Relaxed point defects in TiAl3 (Pm-3m)

Each is one defect in a periodic cell, named by the atoms that it adds and removes. Nearby atoms may have rearranged, and its site needn't be the most stable one. Unless it was free, the lattice is the bulk crystal's, which may come from another functional.

One interstitial Fe atom (Al48FeTi16), relaxed in r2SCAN with the lattice free:
65
Lattice="-7.9617 -7.9617 0 0 7.9617 -7.9617 0 -7.9617 -7.9617" pbc="T T T"
Fe -5.969 -5.971 -13.936
Ti -3.974 -3.977 -11.941
Al -1.988 -1.99 -11.943
Ti -0.002 -0.004 -11.941
Al -5.969 -5.971 -11.705
Al -1.988 -3.978 -9.955
Al -3.976 -1.99 -9.955
Al 0 -1.99 -9.955
Al -1.988 -0.003 -9.955
Al -5.969 -7.976 -9.933
Al -3.964 -5.971 -9.933
Al -5.969 -3.967 -9.933
Al -0.012 1.99 -9.933
Al -5.969 -9.931 -7.979
Ti -7.957 -7.959 -7.962
Ti -3.981 -7.959 -7.962
Al -5.969 -5.971 -7.953
Al -2.01 -5.971 -7.979
Ti -7.957 -3.984 -7.962
Ti -3.981 -3.984 -7.962
Ti -0.002 -3.977 -7.969
Al -5.969 -2.012 -7.979
Al -1.988 -1.99 -7.967
Ti -3.974 -0.004 -7.969
Al -1.966 1.99 -7.979
Al -5.969 -11.702 -5.974
Al -3.964 -9.931 -5.974
Al -5.969 -7.95 -5.974
Al -2.01 -7.976 -5.974
Al -7.948 -5.971 -5.974
Al -3.99 -5.971 -5.974
Al -0.238 -5.971 -5.974
Al -5.969 -3.992 -5.974
Al -2.01 -3.967 -5.974
Al -3.964 -2.012 -5.974
Al -0.012 -1.969 -5.974
Al -5.969 -0.241 -5.974
Al -1.966 -0.014 -5.974
Al -3.738 1.99 -5.974
Al -1.966 3.995 -5.974
Al -0.012 5.95 -5.974
Al -5.969 -9.931 -3.97
Ti -7.957 -7.959 -3.986
Ti -3.981 -7.959 -3.986
Al -5.969 -5.971 -3.995
Al -2.01 -5.971 -3.97
Ti -7.957 -3.984 -3.986
Ti -3.981 -3.984 -3.986
Ti -0.002 -3.977 -3.979
Al -5.969 -2.012 -3.97
Al -1.988 -1.99 -3.981
Ti -3.974 -0.004 -3.979
Al -1.966 1.99 -3.97
Al -5.969 -7.976 -2.015
Al -3.964 -5.971 -2.015
Al -5.969 -3.967 -2.015
Al -1.988 -3.978 -1.993
Al -3.976 -1.99 -1.993
Al 0 -1.99 -1.993
Al -1.988 -0.003 -1.993
Al -0.012 1.99 -2.015
Al -5.969 -5.971 -0.244
Ti -3.974 -3.977 -0.007
Al -1.988 -1.99 -0.006
Ti -0.002 -0.004 -0.007
